Relaxed structures from a DFT study of interstitial H in amorphous In2O3

They can include metastable forms and reference structures, such as a clean host or a free molecule. Learned potentials proposed many of the starting structures, and made any amorphous part.

A periodic cell (HIn72O108, charge +1), relaxed in HSE06:
181
Lattice="13.4333 0 0 0 13.4333 0 0 0 13.4333" pbc="T T T"
In 13.101 8.054 0.035
In 4.642 13.389 0.019
O 11.922 0.385 0.146
O 6.88 2.975 0.105
In 1.979 10.803 0.151
In 9.944 6.718 0.283
O 1.162 3.941 0.43
O 5.583 7.409 0.382
In 9.8 10.203 0.44
O 3.985 4.624 0.721
O 2.88 12.537 0.792
In 12.633 4.785 0.851
In 12.545 11.866 0.862
O 11.216 8.35 1.113
O 0.533 9.599 1.11
In 7.986 4.283 1.297
In 2.779 2.822 1.43
O 1.121 1.402 1.488
In 7.29 8.308 1.455
O 6.011 10.056 1.515
O 6.003 13.297 1.513
In 10.506 1.33 1.592
O 12.095 2.874 1.648
O 3.369 9.692 1.574
O 8.41 6.485 1.775
In 7.383 11.719 1.827
H 7.946 0.704 1.871
O 10.971 5.42 2.011
In 4.959 6.184 2.027
O 0.172 6.452 1.995
In 1.928 8.252 2.067
O 10.903 11.337 2.111
O 8.57 9.864 2.157
O 8.666 0.261 2.354
O 9.23 3.003 2.447
O 0.308 12.141 2.54
O 6.362 4.779 2.56
In 2.087 13.198 2.609
O 3.582 1.4 2.81
O 3.089 6.628 2.772
In 11.661 7.203 2.81
In 4.684 10.415 3.137
In 13.409 2.127 3.188
O 1.867 3.49 3.229
O 11.687 0.772 3.258
O 6.34 7.566 3.315
In 5.311 0.342 3.443
In 1.411 5.498 3.421
O 6.468 2.082 3.489
In 10.737 3.933 3.625
In 10.106 10.015 3.582
O 6.324 11.787 3.696
O 3.558 12.113 3.781
In 8.187 6.712 4.017
O 9.989 7.919 3.967
O 1.384 8.753 4.017
In 12.276 12.403 4.016
In 8.353 1.64 4.132
O 12.702 3.754 4.341
O 1.201 0.867 4.432
In 6.065 3.929 4.442
O 12.505 7.04 4.622
O 11.929 10.474 4.572
In 3.002 2.263 4.714
O 9.571 5.254 4.821
O 4.629 9.266 4.848
O 10.045 2.393 4.986
O 9.021 10.796 5.115
O 4.159 3.981 5.16
In 13.043 8.945 5.241
O 4.587 0.844 5.443
O 1.513 5.522 5.403
O 6.798 5.696 5.44
O 7.744 0.262 5.58
In 5.861 7.721 5.604
In 2.719 8.75 5.564
In 7.241 11.72 5.567
O 7.247 2.957 5.937
In 10.804 6.713 5.859
In 3.558 12.243 5.898
O 7.944 8.018 6.03
O 12.274 13.142 6.123
In 0.207 4.098 6.268
In 0.608 0.802 6.528
O 1.968 2.666 6.521
O 3.859 7.205 6.519
O 2.405 10.598 6.496
In 10.895 1.526 6.578
In 3.22 5.169 6.553
O 5.406 11.804 6.647
In 6.322 1.235 6.743
In 8.423 4.412 6.683
O 11.223 8.593 6.696
O 0.862 8.49 6.788
In 9.264 9.627 6.808
O 12.249 5.526 6.932
O 2.382 13.378 7.139
O 12.711 2.397 7.183
O 9.537 5.991 7.472
O 7.698 10.946 7.536
O 9.854 3.142 7.84
O 1.504 5.199 7.884
In 0.343 6.878 7.944
O 5.981 8.193 7.952
O 10.248 0.248 8.087
O 5.037 2.169 8.143
In 3.048 1.572 8.164
In 7.8 7.111 8.184
In 5.787 10.45 8.204
O 10.378 10.942 8.197
In 11.963 12.266 8.25
In 1.611 10.04 8.351
In 11.025 4.852 8.518
O 7.373 0.644 8.603
O 7.336 4.962 8.64
O 4.084 5.208 8.578
O 0.111 0.309 8.736
In 4.055 7.615 8.709
O 9.173 8.557 8.687
In 11.324 8.897 8.824
O 3.949 9.772 8.933
O 12.985 10.351 8.857
In 8.759 12.152 8.948
O 1.913 7.995 9.114
In 9.285 1.693 9.323
In 5.615 4.006 9.315
O 12.213 6.987 9.275
In 13.075 2.212 9.537
O 1.873 2.721 9.463
O 12.776 4.224 9.532
In 2.266 4.787 9.738
O 5.644 11.867 9.812
In 5.664 0.611 9.906
O 1.937 11.409 9.941
O 3.534 0.495 10.087
O 8.214 10.791 10.429
O 11.198 1.812 10.536
O 10.333 5.076 10.512
O 7.718 7.132 10.484
O 12.055 12.388 10.463
In 3.839 11.098 10.616
O 8.977 0.062 10.741
In 0.716 12.858 10.656
O 5.504 2.564 10.779
O 8.488 2.968 10.817
In 8.215 5.104 10.847
O 3.982 7.16 10.774
In 8.809 8.894 10.851
O 10.864 9.092 10.858
In 12.487 5.715 10.977
O 1.192 5.925 11.14
In 12.401 10.441 11.23
In 2.805 2.017 11.293
In 2.037 8.01 11.253
O 6.151 5.137 11.41
O 0.791 1.336 11.531
O 3.244 4.094 11.505
In 5.879 7.218 11.624
O 0.133 8.79 11.617
O 6.137 9.285 11.786
In 6.853 11.481 11.766
In 10.756 13.378 11.818
O 6.303 0.194 11.945
In 10.404 3.331 11.88
O 3.014 9.703 12.096
In 7.753 1.578 12.262
O 12.333 3.694 12.461
O 4.812 11.541 12.482
O 0.426 11.717 12.514
In 5.165 3.656 12.605
O 11.149 11.275 12.766
O 9.112 4.905 12.944
O 11.986 6.36 12.887
In 2.334 5.378 12.959
O 8.817 8.428 13.042
O 9.667 1.643 13.082
O 3.797 1.882 13.16
In 13.32 1.985 13.339
O 1.878 7.339 13.406
In 4.757 9.509 13.356
O 8.207 11.572 13.374

A periodic cell (HIn72O108, charge -1), relaxed in r2SCAN:
181
Lattice="13.4333 0 0 0 13.4333 0 0 0 13.4333" pbc="T T T"
In 13.09 8.06 0.042
In 9.747 10.012 0.044
O 12.022 0.287 0.176
In 9.91 6.67 0.182
In 2.071 10.781 0.175
O 6.807 3.074 0.261
In 7.564 1.173 0.359
O 1.07 4.014 0.428
O 5.53 7.396 0.359
O 3.937 4.714 0.758
In 12.555 4.801 0.821
O 11.155 8.449 1.009
In 12.672 11.742 0.985
O 3.022 12.431 0.96
O 0.49 9.679 1.128
O 5.993 13.396 1.306
In 2.737 2.922 1.441
In 7.899 4.445 1.365
In 7.27 8.326 1.398
O 6.073 10.125 1.429
O 1.119 1.441 1.503
O 3.436 9.617 1.528
In 10.606 0.711 1.734
O 12.045 2.902 1.691
In 7.466 11.781 1.726
O 8.404 6.549 1.761
O 10.89 5.489 1.908
O 0.075 6.596 1.91
O 8.685 9.947 1.907
In 4.837 6.277 2.079
In 1.896 8.289 2.097
O 8.564 0.266 2.194
O 10.949 11.918 2.301
O 9.096 3.072 2.399
O 6.282 4.916 2.624
O 0.338 12.186 2.698
In 2.095 13.249 2.67
O 3.56 1.466 2.787
O 2.936 6.63 2.844
In 11.543 7.281 2.751
In 4.702 10.449 3.063
In 0.007 2.231 3.229
O 1.821 3.6 3.237
In 5.286 0.395 3.347
O 6.297 7.715 3.26
O 6.38 2.165 3.402
In 10.131 10.163 3.377
O 11.766 0.947 3.491
In 10.714 3.901 3.453
In 1.098 5.577 3.509
O 6.333 11.869 3.569
O 3.623 12.169 3.827
In 8.314 1.663 3.888
O 9.962 8.047 3.893
In 8.143 6.809 4.023
O 1.367 8.866 4.032
O 12.717 4.024 4.21
In 12.281 12.447 4.218
O 11.954 10.381 4.318
O 1.272 0.958 4.493
In 6.024 3.996 4.481
O 12.525 7.016 4.523
In 2.995 2.369 4.664
O 9.592 5.339 4.665
O 4.667 9.401 4.866
O 9.79 2.685 5.043
O 9.016 10.759 4.964
O 4.102 4.097 5.15
In 12.988 8.941 5.234
O 7.812 0.325 5.423
O 4.555 0.97 5.41
O 6.731 5.8 5.401
In 7.298 11.773 5.429
H 10.592 13.288 5.401
O 1.403 5.615 5.483
In 5.832 7.784 5.644
In 2.727 8.863 5.554
In 10.831 6.657 5.803
O 7.994 8.014 5.938
O 7.082 2.994 5.992
In 3.658 12.351 5.963
In 0.151 4.075 6.273
O 12.925 12.469 6.307
In 10.757 1.375 6.375
In 8.683 4.132 6.44
O 1.99 2.847 6.502
O 3.783 7.312 6.536
In 0.686 0.706 6.622
In 3.147 5.273 6.559
O 2.553 10.67 6.588
In 6.358 1.121 6.691
O 12.658 2.225 6.75
O 11.242 8.516 6.692
In 9.295 9.559 6.667
O 5.583 12.185 6.718
O 0.828 8.569 6.796
O 12.247 5.526 6.963
O 2.562 0.076 7.3
O 7.792 10.976 7.333
O 9.535 5.836 7.36
O 9.967 3.002 7.819
In 3.206 1.903 7.922
O 6.03 8.046 7.852
O 1.469 5.263 7.973
In 0.312 6.942 7.992
In 7.793 6.914 8.054
O 10.452 10.84 8.095
O 10.43 0.192 8.15
O 5.221 2.114 8.192
In 1.494 10.098 8.3
In 12.096 12.197 8.301
In 6.017 10.797 8.396
O 7.599 0.673 8.506
In 11.008 4.77 8.51
O 4.071 5.162 8.527
O 7.389 4.813 8.621
O 9.089 8.476 8.615
In 4.13 7.806 8.716
O 0.179 0.377 8.826
In 8.924 12.1 8.782
In 11.176 8.846 8.914
O 12.902 10.216 8.989
O 1.978 8.136 9.092
O 4.288 9.929 9.068
In 5.605 4.027 9.289
O 12.155 6.967 9.337
In 9.375 1.617 9.382
O 2.102 2.675 9.478
O 12.803 4.085 9.465
In 13.001 2.103 9.784
In 2.318 4.824 9.787
O 5.545 12.408 9.777
O 1.888 11.376 9.854
In 6.174 0.966 10.033
O 7.689 10.712 9.974
O 7.657 6.959 10.373
O 10.339 4.949 10.499
O 12.151 12.419 10.535
In 3.83 11.385 10.604
O 11.098 1.701 10.718
O 5.008 2.534 10.731
In 8.213 4.954 10.724
O 3.925 7.106 10.732
In 8.421 8.876 10.719
O 8.997 13.092 10.667
O 8.382 2.836 10.776
In 0.909 12.902 10.839
O 10.527 9.356 10.929
In 12.434 5.537 10.993
O 1.119 5.975 11.133
In 2.029 8.088 11.23
In 12.406 10.458 11.217
In 2.844 2.019 11.338
O 6.101 4.981 11.346
O 3.095 13.354 11.372
O 0.698 1.505 11.557
O 3.159 4.165 11.605
In 5.837 7.049 11.603
O 0.076 8.787 11.604
In 7.077 11.898 11.574
O 6.304 9.058 11.684
In 10.698 13.26 11.904
O 3.089 9.786 12.041
O 6.456 0.464 12.09
In 10.137 3.138 12.073
O 5.111 11.502 12.384
O 12.143 3.677 12.457
O 0.506 11.702 12.583
In 5.119 3.626 12.652
O 11.941 6.386 12.842
O 9.014 4.863 12.921
O 8.679 8.283 12.941
O 11.257 11.22 12.895
In 2.278 5.465 12.992
O 9.608 1.368 13.238
In 4.897 9.534 13.197
O 8.331 11.648 13.216
In 4.481 13.364 13.211
O 3.797 1.979 13.265
In 13.229 2.018 13.403
O 1.867 7.451 13.392

A periodic cell (HIn72O108, charge -1), relaxed in HSE06:
181
Lattice="13.4333 0 0 0 13.4333 0 0 0 13.4333" pbc="T T T"
In 13.11 8.045 0.044
In 9.762 10.049 0.134
O 12.025 0.265 0.166
O 6.818 3.071 0.247
In 9.925 6.676 0.193
In 2.089 10.774 0.178
In 7.574 1.176 0.344
O 5.538 7.412 0.341
O 1.072 4.012 0.424
O 3.924 4.706 0.729
In 12.564 4.795 0.82
O 11.19 8.429 1.021
In 12.693 11.722 0.96
O 3.03 12.426 0.959
O 0.523 9.656 1.123
O 6 13.416 1.307
In 2.733 2.905 1.425
In 7.889 4.456 1.354
In 7.283 8.335 1.381
O 6.067 10.134 1.441
O 1.119 1.436 1.498
O 3.443 9.62 1.54
In 10.604 0.603 1.723
O 12.065 2.907 1.691
O 8.403 6.543 1.739
In 7.439 11.788 1.737
O 10.908 5.491 1.904
O 0.091 6.573 1.94
O 8.671 9.967 1.946
In 4.862 6.291 2.043
In 1.909 8.297 2.103
O 8.567 0.266 2.202
O 10.953 11.85 2.248
O 9.072 3.117 2.417
O 6.242 4.885 2.581
O 0.355 12.168 2.672
In 2.103 13.246 2.661
O 3.556 1.458 2.788
O 2.966 6.639 2.803
In 11.549 7.267 2.762
In 4.708 10.441 3.081
In 13.425 2.214 3.217
O 1.828 3.58 3.215
O 6.317 7.713 3.196
In 5.285 0.409 3.356
O 11.78 0.88 3.442
O 6.381 2.167 3.442
In 10.707 3.915 3.437
In 10.118 10.167 3.419
In 1.193 5.558 3.459
O 6.325 11.886 3.582
O 3.615 12.156 3.838
In 8.32 1.672 3.862
O 9.951 8.06 3.856
In 8.138 6.847 4.017
O 1.365 8.835 4.046
O 12.692 3.979 4.203
In 12.342 12.433 4.212
O 11.95 10.396 4.343
O 1.258 0.959 4.476
In 6.004 4.018 4.465
O 12.474 7.034 4.551
In 2.984 2.366 4.66
O 9.592 5.36 4.663
O 4.652 9.336 4.843
O 9.789 2.681 5.028
O 8.994 10.77 4.988
O 4.089 4.09 5.154
In 12.975 8.932 5.231
O 6.692 5.835 5.322
O 7.78 0.373 5.421
O 4.555 0.981 5.407
O 1.401 5.584 5.438
In 7.305 11.822 5.442
H 10.564 13.324 5.402
In 2.716 8.867 5.568
In 5.82 7.76 5.675
In 10.813 6.656 5.831
O 7.971 8.027 5.927
O 7.06 3.075 6.019
In 3.648 12.365 5.963
In 0.122 4.087 6.227
O 12.92 12.498 6.3
In 10.762 1.376 6.381
In 8.734 4.111 6.388
O 1.97 2.848 6.489
In 0.674 0.731 6.622
In 3.125 5.27 6.556
O 3.738 7.312 6.565
O 2.567 10.664 6.608
In 6.358 1.196 6.685
O 12.651 2.237 6.724
O 11.194 8.522 6.686
In 9.246 9.562 6.684
O 5.569 12.176 6.695
O 0.797 8.58 6.804
O 12.224 5.513 6.974
O 2.551 0.11 7.265
O 9.511 5.804 7.365
O 7.791 11.027 7.354
O 9.966 2.988 7.811
O 6.01 7.906 7.849
In 3.199 1.93 7.902
O 1.444 5.286 7.952
In 0.313 6.959 8.006
In 7.8 6.886 8.11
O 10.451 10.847 8.087
O 10.427 0.193 8.164
O 5.202 2.099 8.206
In 1.471 10.117 8.3
In 12.092 12.209 8.298
In 6.022 10.908 8.406
O 7.592 0.707 8.524
In 11.004 4.736 8.511
O 4.003 5.018 8.511
O 9.06 8.481 8.611
O 7.367 4.823 8.705
In 4.123 7.864 8.718
O 0.154 0.381 8.824
In 8.951 12.096 8.809
In 11.162 8.853 8.88
O 12.896 10.237 8.972
O 1.985 8.183 9.101
O 4.363 9.951 9.083
In 5.587 4.032 9.314
O 12.173 7.001 9.333
In 9.376 1.616 9.391
O 2.087 2.628 9.48
O 12.797 4.068 9.489
In 13.006 2.09 9.815
In 2.259 4.766 9.759
O 1.912 11.395 9.84
O 5.523 12.439 9.791
In 6.167 0.97 10.035
O 7.696 10.735 10
O 7.694 6.97 10.426
O 10.349 4.97 10.481
O 12.173 12.4 10.545
In 3.834 11.384 10.616
O 11.104 1.694 10.723
O 5.025 2.536 10.744
O 3.953 7.142 10.705
In 8.439 8.895 10.739
O 9.024 13.09 10.676
O 8.435 2.846 10.798
In 8.22 4.952 10.759
O 10.54 9.35 10.865
In 0.911 12.884 10.852
In 12.422 5.555 10.978
O 1.117 5.967 11.1
In 2.038 8.08 11.234
In 12.387 10.43 11.199
In 2.848 2.003 11.338
O 6.097 4.996 11.375
O 3.097 13.349 11.39
O 0.698 1.483 11.572
O 3.136 4.143 11.576
In 5.847 7.064 11.594
O 0.098 8.804 11.624
In 7.092 11.901 11.6
O 6.341 9.06 11.721
In 10.725 13.261 11.888
O 6.475 0.455 12.086
In 10.149 3.125 12.092
O 3.105 9.78 12.052
O 5.12 11.507 12.382
O 12.138 3.661 12.471
O 0.527 11.691 12.595
In 5.118 3.627 12.657
O 11.959 6.378 12.842
O 9.038 4.87 12.922
O 11.266 11.191 12.88
In 2.27 5.439 12.961
O 8.735 8.326 12.969
In 4.914 9.544 13.202
O 8.325 11.651 13.249
In 4.487 13.361 13.218
O 9.618 1.349 13.253
O 3.804 1.974 13.26
In 13.218 2.008 13.413
O 1.861 7.417 13.374

A periodic cell (HIn72O108, charge -1), relaxed in r2SCAN:
181
Lattice="13.4333 0 0 0 13.4333 0 0 0 13.4333" pbc="T T T"
O 12.005 0.384 0.093
In 2.035 10.806 0.131
In 7.591 1.066 0.207
In 9.923 6.735 0.187
In 9.812 10.185 0.268
O 6.809 2.947 0.387
O 1.127 4.042 0.466
O 5.465 7.464 0.507
In 12.595 4.862 0.76
In 12.64 11.82 0.754
O 3.973 4.707 0.923
O 2.916 12.513 0.877
O 11.171 8.448 1.047
O 0.466 9.725 1.075
In 7.943 4.404 1.313
O 5.985 13.418 1.325
In 7.232 8.34 1.445
In 10.555 1.301 1.48
O 1.153 1.484 1.526
In 2.785 2.963 1.521
O 3.362 9.694 1.542
O 6.029 10.139 1.515
O 12.092 2.949 1.552
O 8.389 6.585 1.744
In 7.434 11.791 1.779
O 10.923 5.482 1.907
O 0.131 6.583 1.935
O 8.593 9.914 2.019
O 10.917 11.454 2.05
O 8.666 0.229 2.09
In 1.877 8.291 2.075
In 4.887 6.205 2.195
O 9.231 2.966 2.333
O 0.237 12.255 2.503
In 2.045 13.263 2.646
O 6.445 4.899 2.745
O 3.544 1.486 2.844
In 11.605 7.243 2.752
O 2.968 6.688 2.929
In 4.642 10.497 3.076
O 11.632 1.027 3.249
In 13.407 2.231 3.2
In 5.293 0.449 3.336
O 1.766 3.582 3.318
O 6.271 7.62 3.402
In 10.665 3.931 3.504
In 10.109 10.006 3.46
O 6.533 2.123 3.617
In 1.176 5.6 3.562
O 6.309 11.922 3.613
In 11.978 12.452 3.715
O 3.533 12.157 3.772
In 8.445 1.412 3.855
O 9.986 7.96 3.912
In 8.141 6.684 4.009
O 1.351 8.924 3.995
O 12.631 3.957 4.204
O 1.13 0.9 4.467
O 12.566 7.04 4.537
O 11.893 10.513 4.503
In 6.045 3.889 4.593
O 9.64 5.33 4.665
In 2.932 2.266 4.786
O 4.649 9.47 4.877
O 4.071 4.082 5.015
O 9.028 10.807 5.011
O 9.561 2.691 5.111
In 12.995 8.987 5.212
O 4.557 0.871 5.339
O 10.649 13.131 5.257
O 7.788 0.309 5.546
O 6.964 5.565 5.52
In 2.718 8.803 5.519
In 7.24 11.749 5.474
O 1.327 5.599 5.572
In 5.842 7.843 5.604
H 10.113 12.384 5.577
In 10.864 6.626 5.802
O 7.96 7.999 5.883
In 3.632 12.279 5.902
In 0.09 3.938 6.204
O 3.849 7.25 6.434
In 0.329 0.243 6.499
In 10.607 1.491 6.478
In 8.472 4.176 6.542
O 2.498 10.627 6.535
O 12.62 2.059 6.593
O 2.027 3.01 6.562
O 6.65 3.051 6.635
In 3.129 5.137 6.56
O 11.239 8.519 6.635
In 9.273 9.529 6.68
In 6.185 0.951 6.778
O 0.841 8.526 6.756
O 5.521 12.092 6.757
O 2.345 0.075 6.914
O 12.242 5.424 6.935
O 9.519 5.872 7.341
O 7.773 10.945 7.366
O 6.054 8.176 7.817
O 9.844 3.047 7.863
In 0.36 6.827 7.859
O 10.301 0.199 8.109
In 2.608 1.695 8.134
O 1.704 5.379 8.133
In 7.781 6.949 8.091
O 10.436 10.852 8.059
In 12.064 12.172 8.183
O 4.747 1.675 8.251
In 1.543 10.054 8.297
O 4.332 5.165 8.376
In 6.024 10.59 8.406
In 10.931 4.809 8.531
O 7.42 0.691 8.611
In 5.713 3.644 8.607
In 4.138 7.74 8.618
O 9.139 8.465 8.582
O 7.398 4.877 8.688
In 11.262 8.81 8.818
In 8.885 12.072 8.827
O 0.708 0.795 8.928
O 12.939 10.21 8.903
O 2.017 8.126 9.071
O 4.231 9.843 9.055
O 12.239 6.968 9.242
In 9.247 1.6 9.427
O 12.751 4.184 9.394
O 2.178 3.01 9.657
O 1.944 11.431 9.789
O 5.593 12.174 9.83
In 13.142 2.302 9.944
In 2.738 5.072 9.885
In 5.831 0.818 10.039
O 7.775 10.627 10.039
O 12.298 12.521 10.339
O 7.62 7.056 10.358
O 10.315 5.108 10.523
O 11.166 1.77 10.618
O 5.25 2.753 10.619
O 3.965 7.001 10.644
In 3.83 11.285 10.622
O 9.067 13.126 10.641
In 1.038 13.015 10.744
O 8.46 2.937 10.806
In 8.127 5.004 10.769
In 8.635 8.853 10.75
O 10.704 9.293 10.796
In 12.534 5.64 10.932
In 12.47 10.515 11.074
O 3.302 0.084 11.185
O 1.226 5.989 11.197
In 2.03 8.061 11.198
In 2.957 2.183 11.376
O 0.845 1.551 11.633
O 0.115 8.836 11.566
In 6.955 11.699 11.629
O 3.384 4.311 11.745
In 5.85 7.146 11.661
O 6.228 9.157 11.804
In 10.806 13.346 11.762
In 10.249 3.282 11.935
O 6.4 0.353 12.046
O 6.445 5.241 12.042
O 3.054 9.744 12.03
O 12.283 3.733 12.342
O 0.534 11.758 12.443
O 4.98 11.491 12.474
In 5.258 3.673 12.658
O 11.221 11.289 12.675
O 11.98 6.435 12.812
O 8.793 8.43 12.936
O 9.165 4.856 13.013
O 9.589 1.48 13.053
In 2.353 5.509 13.101
In 4.463 13.404 13.216
O 3.865 2.035 13.286
In 4.808 9.523 13.312
O 8.26 11.672 13.268
In 13.336 2.072 13.392
O 1.889 7.492 13.425
In 13.079 8.126 13.428

A periodic cell (HIn72O108, charge -1), relaxed in HSE06:
181
Lattice="13.4333 0 0 0 13.4333 0 0 0 13.4333" pbc="T T T"
In 13.072 8.125 0.002
O 11.984 0.396 0.079
In 2.02 10.801 0.139
In 7.574 1.078 0.205
In 9.916 6.748 0.193
In 9.794 10.183 0.27
O 6.816 2.966 0.352
O 1.112 4.033 0.451
O 5.481 7.47 0.557
In 12.619 11.844 0.737
In 12.59 4.864 0.756
O 3.938 4.691 0.893
O 2.916 12.492 0.898
O 11.182 8.419 1.065
O 0.484 9.697 1.082
In 7.933 4.417 1.307
O 5.97 13.426 1.327
In 10.536 1.323 1.467
O 1.143 1.48 1.511
In 2.776 2.942 1.498
O 12.089 2.949 1.553
In 7.189 8.335 1.577
O 3.349 9.689 1.552
O 6.003 10.138 1.561
O 8.376 6.595 1.754
In 7.407 11.798 1.779
O 10.919 5.477 1.879
O 0.128 6.546 1.969
O 8.573 9.917 2.012
O 10.911 11.435 2.044
O 8.647 0.248 2.09
In 1.87 8.284 2.076
In 4.865 6.168 2.162
O 9.222 2.987 2.34
O 0.22 12.261 2.478
In 2.029 13.264 2.644
O 6.382 4.861 2.691
O 3.535 1.479 2.838
In 11.578 7.21 2.772
O 2.977 6.684 2.9
In 4.598 10.538 3.076
O 11.625 1.002 3.207
In 13.398 2.21 3.184
In 5.287 0.464 3.339
O 1.774 3.563 3.293
In 10.674 3.931 3.489
In 1.233 5.575 3.528
O 6.303 7.577 3.482
In 10.095 10.016 3.457
O 6.534 2.116 3.621
O 6.293 11.946 3.62
In 11.967 12.441 3.691
O 3.493 12.162 3.795
In 8.443 1.423 3.856
O 9.971 7.995 3.888
O 1.361 8.912 4.003
In 8.195 6.683 4.061
O 12.623 3.904 4.203
O 1.117 0.903 4.458
O 12.545 7.066 4.548
O 11.888 10.519 4.498
In 6.048 3.877 4.57
O 9.764 5.385 4.619
In 2.928 2.272 4.774
O 4.622 9.489 4.855
O 4.086 4.076 5.021
O 8.989 10.774 5.009
O 9.557 2.691 5.118
In 12.991 8.993 5.195
O 4.549 0.877 5.335
O 10.667 13.141 5.25
O 7.769 0.323 5.54
O 7.114 5.423 5.463
O 1.343 5.564 5.531
In 2.704 8.818 5.535
In 7.245 11.775 5.474
In 5.833 7.934 5.612
H 10.156 12.403 5.609
In 10.911 6.606 5.847
O 7.943 7.967 5.912
In 3.623 12.295 5.912
In 0.095 3.934 6.17
O 3.847 7.273 6.43
In 0.326 0.262 6.514
In 10.622 1.496 6.475
In 3.136 5.144 6.55
O 12.622 2.069 6.6
O 2.026 3.006 6.55
In 8.466 4.131 6.58
O 11.22 8.522 6.628
O 2.523 10.625 6.569
O 6.633 3.027 6.677
In 9.257 9.524 6.68
O 5.518 12.102 6.748
In 6.173 0.951 6.788
O 0.818 8.537 6.756
O 2.335 0.089 6.908
O 12.28 5.41 6.966
O 9.534 5.837 7.342
O 7.766 10.958 7.375
O 6.048 8.134 7.803
O 9.855 3.032 7.868
In 0.373 6.845 7.878
O 10.433 10.865 8.034
O 10.297 0.202 8.093
In 2.617 1.705 8.123
O 1.741 5.435 8.125
In 7.792 6.941 8.09
In 12.058 12.181 8.18
O 4.745 1.638 8.274
In 1.521 10.079 8.3
O 4.327 5.104 8.352
In 6.028 10.659 8.422
In 10.938 4.78 8.536
O 7.424 0.679 8.624
In 5.717 3.623 8.612
In 4.137 7.781 8.618
O 9.147 8.458 8.565
O 7.388 4.887 8.692
In 11.279 8.825 8.783
In 8.902 12.062 8.843
O 0.728 0.812 8.948
O 12.937 10.233 8.893
O 2.032 8.179 9.08
O 4.291 9.854 9.084
O 12.265 6.998 9.246
In 9.258 1.587 9.427
O 12.747 4.18 9.427
O 2.209 3.008 9.65
O 1.955 11.431 9.801
In 2.759 5.067 9.867
O 5.579 12.179 9.868
In 13.141 2.297 9.951
In 5.863 0.812 10.054
O 7.783 10.632 10.066
O 12.313 12.52 10.34
O 7.635 7.076 10.357
O 10.317 5.118 10.511
O 11.173 1.777 10.62
O 5.276 2.739 10.618
O 3.979 7.009 10.618
In 3.823 11.266 10.645
O 9.115 13.136 10.623
In 8.687 8.854 10.721
O 10.729 9.334 10.728
O 8.487 2.957 10.777
In 8.126 5.016 10.761
In 1.046 13.017 10.751
In 12.531 5.656 10.926
In 12.471 10.519 11.072
O 3.269 0.073 11.225
O 1.235 5.994 11.168
In 2.023 8.059 11.203
In 2.953 2.172 11.368
O 0.838 1.562 11.635
In 5.864 7.166 11.643
O 0.124 8.86 11.592
O 3.38 4.301 11.727
In 6.918 11.649 11.663
In 10.827 13.357 11.747
O 6.196 9.16 11.848
In 10.239 3.295 11.93
O 6.419 5.254 11.998
O 6.407 0.322 12.057
O 3.045 9.73 12.054
O 12.256 3.732 12.36
O 4.954 11.481 12.499
O 0.531 11.766 12.458
In 5.253 3.68 12.637
O 11.213 11.281 12.678
O 11.995 6.436 12.805
O 8.879 8.443 12.866
O 9.149 4.879 13.007
O 9.57 1.501 13.057
In 2.329 5.486 13.072
In 4.446 13.397 13.223
O 3.866 2.031 13.27
In 4.796 9.511 13.349
O 8.229 11.649 13.282
In 13.321 2.08 13.387
O 1.87 7.458 13.426
